Relaxed structures from a DFT study of these cases:
- bis(cyclopentadienyl)dihydridomolybdenum adsorbed on a full inhibitor layer of aniline (bound by aniline → C6H6N* + ½ H2; 4.5 per nm²) on bare TiN(100)
- the reaction MoCp2H2 → MoH2(C5H5)* + C5H5* (MoCp2H2 = bis(cyclopentadienyl)dihydridomolybdenum) at a full inhibitor layer of aniline (bound by aniline → C6H6N* + ½ H2; 4.5 per nm²) on bare TiN(100)
- the reaction [C6H6N]* + MoCp2H2 → H* + [C6H6N]MoH(C5H5)2 (MoCp2H2 = bis(cyclopentadienyl)dihydridomolybdenum) at a full inhibitor layer of aniline (bound by aniline → C6H6N* + ½ H2; 4.5 per nm²) on bare TiN(100)
- bis(cyclopentadienyl)dihydridomolybdenum adsorbed on a full inhibitor layer of aniline (bound by aniline → C6H6N* + ½ H2; 4.5 per nm²), less one molecule per cell, on bare TiN(100)
- the reaction [C6H5N]H* + MoCp2H2 → [C6H5N]MoH(C5H5)2* + H2 (MoCp2H2 = bis(cyclopentadienyl)dihydridomolybdenum) at a full inhibitor layer of aniline (bound by aniline → C6H6N* + ½ H2; 4.5 per nm²), less one molecule per cell, on bare TiN(100)

They can include metastable forms and reference structures, such as a clean host or a free molecule. Learned potentials proposed many of the starting structures, and made any amorphous part.

A slab (C52H52MoN87Ti80), relaxed in r2SCAN+rVV10 with the first 80 atoms held:
272
Lattice="13.3585 0 0 0 13.3585 0 0 0 30" pbc="T T F"
N 0 0 6
N 6.679 0 6
Ti 4.676 0.668 6
Ti 11.355 0.668 6
N 2.672 1.336 6
N 9.351 1.336 6
Ti 0.668 2.004 6
Ti 7.347 2.004 6
N 5.343 2.672 6
N 12.023 2.672 6
Ti 3.34 3.34 6
Ti 10.019 3.34 6
N 1.336 4.008 6
N 8.015 4.008 6
Ti 6.011 4.676 6
Ti 12.691 4.676 6
N 4.008 5.343 6
N 10.687 5.343 6
Ti 2.004 6.011 6
Ti 8.683 6.011 6
N 0 6.679 6
N 6.679 6.679 6
Ti 4.676 7.347 6
Ti 11.355 7.347 6
N 2.672 8.015 6
N 9.351 8.015 6
Ti 0.668 8.683 6
Ti 7.347 8.683 6
N 5.343 9.351 6
N 12.023 9.351 6
Ti 3.34 10.019 6
Ti 10.019 10.019 6
N 1.336 10.687 6
N 8.015 10.687 6
Ti 6.011 11.355 6
Ti 12.691 11.355 6
N 4.008 12.023 6
N 10.687 12.023 6
Ti 2.004 12.691 6
Ti 8.683 12.691 6
Ti 0 0 8.112
Ti 6.679 0 8.112
N 4.676 0.668 8.112
N 11.355 0.668 8.112
Ti 2.672 1.336 8.112
Ti 9.351 1.336 8.112
N 0.668 2.004 8.112
N 7.347 2.004 8.112
Ti 5.343 2.672 8.112
Ti 12.023 2.672 8.112
N 3.34 3.34 8.112
N 10.019 3.34 8.112
Ti 1.336 4.008 8.112
Ti 8.015 4.008 8.112
N 6.011 4.676 8.112
N 12.691 4.676 8.112
Ti 4.008 5.343 8.112
Ti 10.687 5.343 8.112
N 2.004 6.011 8.112
N 8.683 6.011 8.112
Ti 0 6.679 8.112
Ti 6.679 6.679 8.112
N 4.676 7.347 8.112
N 11.355 7.347 8.112
Ti 2.672 8.015 8.112
Ti 9.351 8.015 8.112
N 0.668 8.683 8.112
N 7.347 8.683 8.112
Ti 5.343 9.351 8.112
Ti 12.023 9.351 8.112
N 3.34 10.019 8.112
N 10.019 10.019 8.112
Ti 1.336 10.687 8.112
Ti 8.015 10.687 8.112
N 6.011 11.355 8.112
N 12.691 11.355 8.112
Ti 4.008 12.023 8.112
Ti 10.687 12.023 8.112
N 2.004 12.691 8.112
N 8.683 12.691 8.112
Ti 4.707 0.674 10.227
Ti 11.375 0.663 10.238
N 2.678 1.334 10.245
N 9.355 1.325 10.246
Ti 0.681 2.049 10.217
Ti 7.347 2.013 10.246
N 12.018 2.665 10.233
Ti 10.003 3.338 10.217
Ti 3.307 3.354 10.238
N 1.34 4.012 10.234
Ti 12.727 4.64 10.221
Ti 6.043 4.682 10.246
N 4.015 5.34 10.238
N 10.689 5.346 10.249
Ti 1.986 5.976 10.224
Ti 8.635 6 10.218
N 13.354 6.679 10.234
Ti 4.707 7.328 10.212
Ti 11.359 7.372 10.223
N 2.67 8.004 10.239
N 9.351 8.01 10.236
Ti 0.65 8.715 10.218
Ti 7.352 8.684 10.228
N 5.337 9.357 10.231
Ti 3.305 10.028 10.228
Ti 10.019 10.026 10.235
Ti 12.715 11.307 10.245
Ti 6.05 11.363 10.218
N 4.01 12.028 10.242
Ti 1.975 12.687 10.232
Ti 8.643 12.677 10.229
N 13.355 13.355 10.247
N 6.677 0.008 10.261
N 5.336 2.684 10.254
N 8.018 4.001 10.262
N 6.677 6.681 10.269
N 12.014 9.347 10.261
N 1.338 10.691 10.259
N 8.022 10.682 10.264
N 10.689 12.022 10.251
Ti 9.356 1.34 12.245
Ti 2.648 1.377 12.248
Ti 4.009 5.34 12.224
Ti 10.688 5.325 12.222
Ti 13.332 6.656 12.22
Ti 2.671 8.024 12.216
Ti 9.353 8.017 12.226
Ti 5.334 9.342 12.2
Ti 4 12.037 12.226
Ti 10.685 12.015 12.239
N 11.345 0.65 12.325
N 4.65 0.682 12.319
N 0.67 2.009 12.262
N 7.353 2.018 12.342
Ti 5.349 2.662 12.27
Ti 12.061 2.666 12.269
N 10.063 3.307 12.293
N 12.681 4.685 12.344
N 1.997 5.999 12.349
N 8.697 6.026 12.301
N 4.652 7.349 12.333
N 11.344 7.321 12.337
N 0.684 8.658 12.308
N 7.34 8.687 12.292
N 3.348 10.013 12.347
N 10.019 10.011 12.35
N 5.996 11.335 12.319
N 2.017 12.711 12.324
Ti -0.001 13.347 12.275
N 3.338 3.352 12.369
N 6.01 4.693 12.407
N 12.69 11.358 12.375
N 8.691 12.688 12.365
Ti 6.657 0.002 12.483
Ti 8.064 4.033 12.488
Ti 12.022 9.305 12.53
Ti 1.374 10.682 12.476
Ti 8.022 10.688 12.511
Ti 6.671 6.682 12.556
Ti 1.346 4.102 12.805
H 5.912 2.602 14.446
N 8.569 4.257 14.419
H 1.36 7.45 14.357
N 6.8 7.117 14.527
N 12.176 9.174 14.499
N 7.856 10.58 14.526
N 1.378 10.775 14.519
N 6.393 13.328 14.457
H 8.044 1.656 14.591
H 3.49 5.717 14.616
H 10.147 7.414 14.611
H 7.102 8.089 14.557
H 3.755 9.568 14.607
N 1.214 4.223 14.712
H 8.656 5.232 14.69
H 13.061 9.618 14.747
H 10.427 11.323 14.711
H 6.912 10.292 14.781
H 0.549 11.296 14.787
H 6.667 12.422 14.827
C 12.648 2.71 14.895
C 0.694 2.955 14.904
H 11.971 3.56 14.886
C 13.031 0.324 14.999
H 11.081 1.257 15.023
C 12.151 1.42 14.972
C 1.551 1.843 15.026
C 1.049 0.551 15.062
H 2.617 2.024 15.097
H 12.618 12.683 15.079
H 1.742 13.083 15.137
C 5.339 2.03 15.182
C 1.907 7.186 15.247
C 5.614 0.654 15.341
H 6.359 4.61 15.3
C 8.611 2.06 15.422
C 8.951 3.424 15.439
C 3.05 6.34 15.378
C 3.445 10.003 15.548
C 10.469 7.811 15.572
C 11.552 8.705 15.623
C 2.202 10.664 15.61
C 9.86 11.413 15.636
C 8.518 10.993 15.659
H 13.183 6.055 15.787
C 6.657 6.663 15.818
H 4.358 3.768 15.95
C 4.563 2.717 16.104
C 6.455 5.307 16.119
C 5.06 0.019 16.473
H 8.476 0.234 16.509
C 8.82 1.259 16.534
C 1.597 7.707 16.543
C 9.623 3.909 16.58
H 9.943 4.943 16.6
Mo 1.196 5.512 16.582
H 5.122 9.235 16.604
H 5.23 12.317 16.61
C 3.442 6.318 16.718
H 9.001 6.718 16.664
C 9.837 7.396 16.731
H 7.031 8.586 16.709
C 4.215 9.819 16.682
H 0.828 8.42 16.772
C 10.496 11.817 16.798
H 11.534 12.126 16.76
H 12.235 3.668 16.893
C 6.788 7.548 16.909
C 11.969 9.127 16.903
C 7.858 11.028 16.907
C 1.815 11.168 16.875
H 12.777 9.849 16.969
H 6.811 10.746 16.951
H 0.872 11.701 16.96
H 4.262 5.757 17.136
C 4.064 2.079 17.231
C 4.321 0.721 17.405
C 6.473 4.856 17.431
C 2.554 7.165 17.438
H 1.296 2.63 17.534
C 12.996 4.144 17.478
H 6.388 3.792 17.621
C 9.423 1.769 17.678
C 9.837 3.098 17.681
C 0.9 3.58 17.853
C 3.813 10.308 17.922
H 3.491 2.633 17.962
C 10.247 7.841 17.983
C 2.602 10.989 18.001
C 9.84 11.814 18.023
C 12.845 5.407 18.126
H 11.991 6.063 18.06
C 11.332 8.709 18.056
C 8.509 11.419 18.064
C 6.732 7.104 18.218
H 3.931 0.197 18.271
H 9.565 1.142 18.548
C 6.593 5.746 18.495
H 2.635 7.388 18.489
H 10.324 3.514 18.556
C 1.534 4.516 18.69
H 4.425 10.151 18.802
C 0.657 5.626 18.874
H 9.723 7.519 18.875
H 10.359 12.117 18.924
H 6.85 7.821 19.024
H 11.667 9.088 19.016
H 2.261 11.387 18.951
H 7.964 11.427 19.002
H 2.529 4.434 19.103
H 6.601 5.384 19.517
H 0.865 6.504 19.464
